Relaxed structures from a DFT study of the gas-phase abstraction Ni(acac)2 + Cl → Ni(CH3C(O)CHC(CH2)O)(acac) + HCl; acac: acetylacetonate

They can include metastable forms and fragments. Learned potentials proposed many of the starting structures.

The reactants' complex (10 C, 1 Cl, 14 H, 1 Ni and 4 O atoms, quartet), relaxed in ωB97X-D3(BJ):
30
pbc="F F F"
Ni -0.248 -0.253 -0.185
C -2.953 2.925 0.588
H -2.387 3.491 1.347
H -3.744 2.348 1.084
H -3.388 3.651 -0.116
C -1.994 1.993 -0.102
O -2.085 0.771 0.075
C -0.966 2.585 -0.951
H -0.867 3.673 -0.94
C -0.388 1.866 -2.082
C 0.147 2.682 -3.229
H 1.042 3.219 -2.873
H 0.429 2.021 -4.057
H -0.584 3.432 -3.565
O -0.309 0.631 -2.112
C 2.966 -2.961 -0.642
H 3.41 -3.714 0.021
H 3.715 -2.189 -0.877
H 2.673 -3.432 -1.593
C 1.755 -2.291 -0.034
O 1.187 -1.43 -0.777
C 1.341 -2.657 1.26
H 1.928 -3.41 1.785
C 0.187 -2.165 1.899
C -0.195 -2.705 3.258
H -1.215 -3.115 3.205
H 0.495 -3.481 3.615
H -0.215 -1.872 3.976
O -0.602 -1.286 1.428
Cl 0.865 1.673 0.593

The reactants' complex (10 C, 1 Cl, 14 H, 1 Ni and 4 O atoms, quartet), relaxed in ωB97X-V:
30
pbc="F F F"
Ni -0.249 -0.237 -0.188
C -2.955 2.905 0.59
H -2.407 3.487 1.352
H -3.736 2.312 1.083
H -3.401 3.619 -0.119
C -1.972 1.991 -0.091
O -2.038 0.767 0.092
C -0.948 2.594 -0.937
H -0.866 3.684 -0.94
C -0.37 1.866 -2.062
C 0.146 2.663 -3.23
H 1.043 3.213 -2.895
H 0.423 1.987 -4.049
H -0.593 3.404 -3.573
O -0.279 0.63 -2.07
C 2.959 -2.95 -0.653
H 3.404 -3.712 0.002
H 3.711 -2.178 -0.883
H 2.663 -3.411 -1.608
C 1.752 -2.282 -0.036
O 1.184 -1.412 -0.769
C 1.336 -2.657 1.257
H 1.919 -3.418 1.779
C 0.184 -2.157 1.894
C -0.209 -2.694 3.251
H -1.235 -3.091 3.195
H 0.471 -3.479 3.61
H -0.22 -1.86 3.971
O -0.594 -1.27 1.42
Cl 0.877 1.685 0.605
